Relaxed structures: Imma Zn2SnO4(101) [spinel (111)] on I41/amd TaBO4(100)

2 cells of Zn2SnO4(101) on 2 of TaBO4(100), with [1-1-1] along [010]; the film is strained by +3.0% and +0.6% in the plane and −1.4% along its normal. The learned potential PET-MAD placed the film on the substrate, for up to three pairs of terminations. DFT then relaxed up to 6 Å on each side of the interface, with the rest of the substrate held and the rest of the film rigid, and the same atoms of each slab alone.

The interface (24 B, 176 O, 20 Sn, 24 Ta and 40 Zn atoms), relaxed in r2SCAN+rVV10:
284
Lattice="0 6.2031 0 -10.9728 0 0 0 0 56" pbc="T T F"
O -5.777 0 6.701
O -0.29 0 6.701
O -6.567 3.1 6.7
O -1.08 3.1 6.7
O -9.975 2.015 7.649
O -4.489 2.015 7.649
O -9.976 4.185 7.647
O -4.489 4.185 7.647
O -7.854 1.083 7.651
O -2.368 1.083 7.651
B -5.508 3.099 7.657
B -0.021 3.099 7.657
O -7.853 5.117 7.651
O -2.366 5.117 7.651
B -6.835 6.201 7.659
B -1.348 6.201 7.659
Ta -8.14 3.101 7.832
Ta -2.653 3.101 7.832
Ta -9.689 6.201 7.833
Ta -4.203 6.201 7.833
O -6.396 3.1 8.933
O -0.909 3.1 8.933
O -5.947 6.202 8.932
O -0.46 6.202 8.932
O -8.626 3.103 9.785
O -3.14 3.103 9.785
O -9.203 6.202 9.785
O -3.717 6.202 9.785
Ta -5.496 0 10.901
Ta -0.01 0 10.901
O -7.279 1.11 10.909
O -1.793 1.11 10.909
O -10.55 1.991 10.911
O -5.064 1.991 10.911
B -9.596 3.101 10.905
Ta -6.847 3.101 10.9
B -4.11 3.101 10.905
Ta -1.361 3.101 10.9
O -10.551 4.211 10.91
O -5.064 4.211 10.91
O -7.28 5.092 10.91
O -1.793 5.092 10.91
B -8.233 6.202 10.905
B -2.747 6.202 10.905
O -9.191 0 12.012
O -3.704 0 12.012
O -8.64 3.102 12.012
O -3.154 3.102 12.012
O -5.897 0 12.893
O -0.411 0 12.893
O -6.447 3.102 12.893
O -0.961 3.102 12.893
Ta -9.601 0 14.004
B -6.858 0 14.004
Ta -4.115 0 14.004
B -1.372 0 14.004
O -7.819 1.111 14.004
O -2.333 1.111 14.004
O -10.012 1.991 14.004
O -4.526 1.991 14.004
Ta -8.23 3.102 14.004
B -5.486 3.102 14.004
Ta -2.743 3.102 14.004
B 0 3.102 14.004
O -10.012 4.212 14.004
O -4.526 4.212 14.004
O -7.819 5.093 14.004
O -2.333 5.093 14.004
O -5.897 0 15.114
O -0.411 0 15.114
O -6.447 3.102 15.114
O -0.961 3.102 15.114
O -9.191 0 15.995
O -3.704 0 15.995
O -8.64 3.102 15.995
O -3.154 3.102 15.995
B -8.23 0 17.105
Ta -5.486 0 17.105
B -2.743 0 17.105
Ta 0 0 17.105
O -7.269 1.111 17.105
O -1.782 1.111 17.105
O -10.562 1.991 17.105
O -5.076 1.991 17.105
B -9.601 3.102 17.105
Ta -6.858 3.102 17.105
B -4.115 3.102 17.105
Ta -1.372 3.102 17.105
O -10.562 4.212 17.105
O -5.076 4.212 17.105
O -7.269 5.093 17.105
O -1.782 5.093 17.105
O -9.191 0 18.216
O -3.704 0 18.216
O -8.64 3.102 18.216
O -3.154 3.102 18.216
O -5.897 0 19.096
O -0.411 0 19.096
O -6.447 3.102 19.096
O -0.961 3.102 19.096
Ta -9.588 0.001 20.168
B -6.832 0.002 20.232
Ta -4.125 0.002 20.235
B -1.379 0.002 20.199
O -7.811 1.115 20.205
O -2.32 1.115 20.21
O -10.018 1.992 20.2
O -4.529 1.996 20.197
Ta -8.242 3.103 20.206
B -5.476 3.103 20.186
Ta -2.747 3.104 20.206
B -0.002 3.103 20.202
O -10.018 4.213 20.198
O -4.53 4.211 20.197
O -7.81 5.091 20.205
O -2.32 5.092 20.211
O -5.879 0.005 21.334
O -0.378 0.003 21.317
O -6.457 3.103 21.321
O -0.961 3.105 21.331
O -9.169 6.202 22.131
O -3.655 0.005 22.188
O -8.676 3.106 22.204
O -3.178 3.106 22.174
Ta -6.86 3.11 23.249
B -8.226 6.198 23.239
Ta -10.895 0.007 23.255
B -2.697 0.007 23.323
O -7.252 1.115 23.303
Ta -1.417 3.109 23.297
O -7.25 5.092 23.292
O -1.684 1.09 23.351
O -5.084 2.03 23.435
B -9.551 3.105 23.415
B -4.055 3.109 23.414
O -5.081 4.188 23.434
O -1.683 5.127 23.351
Ta -5.408 0.004 23.458
O -10.562 2.013 23.469
O -10.562 4.199 23.476
O -9.172 0.004 24.344
O -3.619 0.01 24.373
O -2.998 3.112 24.378
O -8.539 3.099 24.454
O -5.849 0.022 25.359
Zn -7.729 0.183 25.661
Zn -3.883 0.008 26.275
Zn -9.421 3.094 26.305
O -0.327 3.116 26.699
O -0.235 0.109 26.782
O -3.059 1.635 26.837
O -8.411 4.83 26.836
O -8.42 1.467 26.937
O -5.886 3.209 26.908
O -3.098 4.654 26.93
Zn -1.252 4.704 27.687
Sn -1.24 1.627 27.789
Sn -3.996 3.138 27.816
Sn -9.533 0.04 27.966
Sn -6.817 4.541 28.101
Zn -6.792 1.629 28.168
O -1.973 0.097 29.02
O -4.968 1.677 29.009
O -2.207 3.063 28.997
O -10.462 1.511 29.071
O -5.007 4.642 29.071
O -10.414 4.798 29.058
O -7.636 6.161 29.059
O -7.593 3.116 29.242
Zn -3.85 0.087 29.596
Zn -9.549 3.161 29.678
Zn -0.411 6.161 30.307
Zn -5.729 3.076 30.393
Zn -2.191 2.95 30.98
Zn -7.708 6.064 31.13
O -1.207 1.335 31.646
O -6.675 1.539 31.631
O -4.136 2.989 31.638
O -9.423 3.082 31.638
O -6.693 4.437 31.646
O -1.188 4.641 31.631
O -9.622 6.09 31.638
O -3.937 6.183 31.638
Zn -10.39 1.461 32.772
Sn -4.904 1.461 32.773
Sn -7.646 3.012 32.774
Sn -10.39 4.563 32.773
Zn -4.904 4.563 32.772
Sn -2.16 6.113 32.774
O -3.134 1.383 33.916
O -8.603 1.587 33.901
O -5.87 2.941 33.909
O -0.187 3.034 33.907
O -8.62 4.484 33.916
O -3.117 4.688 33.901
O -0.384 6.042 33.909
O -5.673 6.136 33.907
Zn -2.104 3.071 34.484
Zn -7.59 6.172 34.484
Zn -9.506 2.965 35.2
Zn -4.019 6.066 35.2
Zn -5.93 2.859 35.916
Zn -0.443 5.961 35.916
O -4.92 1.241 36.499
O -10.388 1.445 36.484
O -7.849 2.895 36.491
O -2.163 2.987 36.49
O -10.406 4.343 36.499
O -4.901 4.546 36.484
O -2.363 5.996 36.491
O -7.65 6.089 36.49
Sn -8.617 1.367 37.625
Zn -3.131 1.367 37.625
Sn -0.387 2.918 37.627
Zn -8.617 4.469 37.625
Sn -3.13 4.469 37.625
Sn -5.873 6.019 37.627
O -6.847 1.288 38.769
O -1.343 1.493 38.753
O -9.583 2.847 38.761
O -3.9 2.94 38.76
O -1.36 4.39 38.769
O -6.83 4.594 38.753
O -4.097 5.948 38.761
O -9.386 6.042 38.76
Zn -5.817 2.977 39.336
Zn -0.331 6.078 39.336
Zn -2.246 2.871 40.052
Zn -7.733 5.972 40.052
Zn -9.643 2.765 40.769
Zn -4.156 5.867 40.769
O -3.128 1.351 41.337
O -0.589 2.801 41.343
O -5.876 2.893 41.343
O -8.614 4.452 41.337
O -6.076 5.902 41.343
O -0.39 5.995 41.343
O -8.633 1.147 41.351
O -3.147 4.248 41.351
Zn -6.844 1.273 42.477
Sn -1.357 1.273 42.478
Sn -4.1 2.824 42.48
Sn -6.843 4.375 42.478
Zn -1.357 4.375 42.477
Sn -9.586 5.925 42.48
O -10.56 1.194 43.621
O -5.057 1.399 43.606
O -7.613 2.846 43.612
O -2.324 2.753 43.614
O -5.074 4.296 43.621
O -10.543 4.5 43.606
O -7.81 5.854 43.614
O -2.127 5.948 43.612
Zn -9.53 2.883 44.189
Zn -4.044 5.984 44.189
Zn -6.006 2.725 44.896
Zn -0.409 5.888 44.946
Zn -2.295 2.654 45.573
Zn -7.899 5.754 45.602
O -1.417 1.027 46.171
O -6.798 1.211 46.172
O -4.2 2.66 46.159
O -9.524 2.794 46.205
O -6.858 4.151 46.155
O -1.339 4.307 46.161
O -9.773 5.78 46.209
O -4.101 5.833 46.281
Zn -5.097 4.223 47.141
Sn -5.056 1.208 47.313
Sn -2.227 5.773 47.304
Sn -7.788 2.718 47.403
Sn -10.5 4.217 47.403
Zn -10.458 1.099 47.566
O -5.926 2.737 48.317
O -8.665 1.255 48.45
O -0.372 2.675 48.4
O -0.519 5.724 48.381
O -8.706 4.216 48.457
O -3.3 0.991 48.585
Zn -2.2 2.637 48.598
O -3.169 4.317 48.562
Zn -7.791 5.842 48.621
O -5.84 5.903 48.582
Zn -4.214 5.59 49.436

The strained slab of Imma Zn2SnO4(101) [spinel (111)] alone (80 O, 20 Sn and 40 Zn atoms), relaxed in r2SCAN+rVV10:
140
Lattice="0 6.2031 0 -10.9728 0 0 0 0 38.4" pbc="T T F"
Zn -7.495 0.304 7.364
Zn -3.931 0.065 8.236
O -5.879 0.003 8.258
O -8.525 1.567 8.276
Zn -9.476 3.251 8.268
O -8.398 4.909 8.254
O -0.203 0.164 8.433
O -2.993 1.685 8.352
O -0.343 3.209 8.407
O -3.05 4.651 8.373
O -5.78 3.167 8.498
Zn -1.238 4.788 9.252
Sn -1.196 1.672 9.403
Sn -3.92 3.179 9.408
Sn -9.472 0.118 9.527
Sn -6.649 4.69 9.519
Zn -6.612 1.666 9.682
O -7.607 0.055 10.554
O -1.936 0.127 10.602
O -2.17 3.112 10.584
O -4.902 4.686 10.646
O -10.295 4.861 10.641
O -10.367 1.589 10.654
O -4.837 1.747 10.653
O -7.509 3.234 10.655
Zn -3.805 0.138 11.234
Zn -9.411 3.238 11.263
Zn -0.33 0.006 11.883
Zn -5.692 3.171 11.935
Zn -2.159 3.012 12.574
Zn -7.664 6.127 12.648
O -3.889 0.043 13.211
O -1.159 1.398 13.219
O -6.627 1.602 13.204
O -9.375 3.144 13.211
O -4.088 3.052 13.211
O -6.646 4.499 13.219
O -1.14 4.703 13.204
O -9.575 6.153 13.211
Zn -10.342 1.524 14.345
Sn -4.856 1.524 14.346
Sn -7.598 3.075 14.347
Sn -10.342 4.625 14.346
Zn -4.856 4.625 14.345
Sn -2.112 6.176 14.347
O -3.086 1.445 15.489
O -8.556 1.65 15.474
O -5.822 3.004 15.482
O -0.139 3.097 15.48
O -8.572 4.547 15.489
O -3.069 4.751 15.474
O -0.336 6.105 15.482
O -5.626 6.199 15.48
Zn -7.543 0.032 16.057
Zn -2.056 3.134 16.057
Zn -9.458 3.027 16.773
Zn -3.972 6.129 16.773
Zn -5.882 2.922 17.489
Zn -0.395 6.024 17.489
O -4.872 1.304 18.072
O -10.34 1.508 18.057
O -7.801 2.958 18.064
O -2.115 3.05 18.064
O -10.359 4.405 18.072
O -4.854 4.609 18.057
O -2.315 6.059 18.064
O -7.602 6.152 18.064
Sn -8.569 1.43 19.198
Zn -3.083 1.43 19.198
Sn -0.339 2.98 19.2
Zn -8.569 4.531 19.198
Sn -3.082 4.531 19.198
Sn -5.825 6.082 19.2
O -6.799 1.351 20.341
O -1.296 1.555 20.326
O -9.536 2.909 20.334
O -3.852 3.003 20.333
O -1.313 4.453 20.341
O -6.782 4.657 20.326
O -4.049 6.011 20.334
O -9.339 6.104 20.333
Zn -5.769 3.039 20.909
Zn -0.283 6.141 20.909
Zn -2.198 2.933 21.625
Zn -7.685 6.035 21.625
Zn -9.595 2.828 22.342
Zn -4.109 5.929 22.342
O -8.585 1.21 22.924
O -3.08 1.413 22.91
O -0.541 2.863 22.916
O -5.829 2.956 22.916
O -3.099 4.311 22.924
O -8.567 4.515 22.91
O -6.028 5.965 22.916
O -0.342 6.058 22.916
Zn -6.796 1.336 24.05
Sn -1.309 1.336 24.051
Sn -4.052 2.886 24.052
Sn -6.795 4.437 24.051
Zn -1.309 4.437 24.05
Sn -9.538 5.988 24.052
O -10.512 1.257 25.194
O -5.009 1.461 25.179
O -2.276 2.815 25.187
O -7.565 2.909 25.185
O -5.026 4.359 25.194
O -10.495 4.563 25.179
O -7.762 5.917 25.187
O -2.079 6.01 25.185
Zn -9.482 2.945 25.762
Zn -3.996 6.047 25.762
Zn -5.958 2.788 26.469
Zn -0.361 5.951 26.519
Zn -2.248 2.717 27.146
Zn -7.852 5.817 27.175
O -1.369 1.089 27.744
O -6.75 1.274 27.745
O -4.152 2.723 27.732
O -6.81 4.214 27.728
O -1.291 4.369 27.734
O -9.476 2.857 27.778
O -9.725 5.843 27.782
O -4.054 5.896 27.854
Zn -5.049 4.286 28.713
Sn -5.008 1.27 28.886
Sn -2.179 5.836 28.877
Sn -7.74 2.781 28.976
Sn -10.452 4.28 28.976
Zn -10.41 1.162 29.138
O -5.878 2.8 29.89
O -8.617 1.318 30.023
O -0.324 2.738 29.973
O -8.658 4.279 30.03
O -0.472 5.787 29.954
O -3.121 4.38 30.135
O -3.252 1.054 30.158
Zn -2.152 2.7 30.171
Zn -7.743 5.905 30.194
O -5.793 5.965 30.155
Zn -4.166 5.652 31.009
